VCr2InB4 (Pmmm)

This crystal was built from VCr2AlB4 (Pmmm; itself a constructed crystal) by replacing Al by In.

Structure relaxed by r2SCAN in our DFT code. Relaxed separately: the hybrid HSE06 (our DFT code) and PBEsol (our DFT code).

Computing times, on virtual CPUs of a shared AMD EPYC server
Method | k-points | One run
r2SCAN (our DFT code) | 14×14×5 | 77 s on 1 CPU
PBEsol (our DFT code) | 14×14×5 | 46 s on 1 CPU
r2SCAN (our DFT code, second run) | 14×14×5 | 46 s on 1 CPU
MS1 (VASP) | 14×14×5 | not given
HSE06 (our DFT code) | 11×11×4 | 51 s on 4 CPUs
PBEsol+DMFT (w2dynamics) | 12×12×4 | not given
One run is the wall time to compute the 8-atom cell from scratch, at fixed geometry with those k-points, plus any analysis of its bands, orbitals and charges, which differs between methods. DMFT's k-points and times are for primitive cells, which can have fewer atoms, and one run covers its bands and all the iterations of its loop.

The properties listed below are for a state with no moment on Cr. HSE06 tends to make a metal's bands too wide and its moments too large, so a GGA is often nearer to measurement. The density of states is a broadened average over interpolated bands, and can be 20% or more from the value at the Fermi level itself.

The crystal is orthorhombic (Pmmm). Its primitive cell in fractional coordinates:
a, b, c = 2.939, 2.96, 8.816 Å; α, β, γ = 90°, 90°, 90°
B 0 0.5 0.2051
B 0 0.5 0.7949
B 0.5 0.5 0.0996
B 0.5 0.5 0.9004
In 0 0.5 0.5
V 0 0 0
Cr 0.5 0 0.2707
Cr 0.5 0 0.7293

At 0 K, PBEsol finds no imaginary vibration at the zone centre.

Formation energy (eV/atom): r2SCAN gives −0.352, HSE06 gives −0.168, PBEsol gives −0.451
Volume per atom (Å³): r2SCAN gives 9.59, HSE06 gives 9.44, PBEsol gives 9.47
Bulk modulus (GPa): r2SCAN gives 216, HSE06 gives 231, PBEsol gives 220
Density of states at E_F (states/eV per atom): r2SCAN gives 0.49, HSE06 gives 0.26, PBEsol gives 0.52
Shear modulus (GPa): r2SCAN gives 116, HSE06 gives 115, PBEsol gives 118
Debye temperature from elasticity (K): r2SCAN gives 646, HSE06 gives 643, PBEsol gives 650

It has no band gap in r2SCAN, and the states at the Fermi level are mainly Cr d. It has none in HSE06 either. The machine-learned potential SevenNet-l3i5 disagrees on the shear modulus, giving 65 GPa. All-electron PBEsol in the program Elk has no result, as it failed a test of convergence. Dynamical mean-field theory (PBEsol+DMFT in w2dynamics; U = 4.5 eV and J = 0.7 eV on Cr d; U = 4.9 eV and J = 0.64 eV on V d) describes the paramagnet at 600 K. Such results depend on U and J. The paramagnet is a Fermi liquid. It has a mass enhancement of 1.3 and no large unscreened d moment.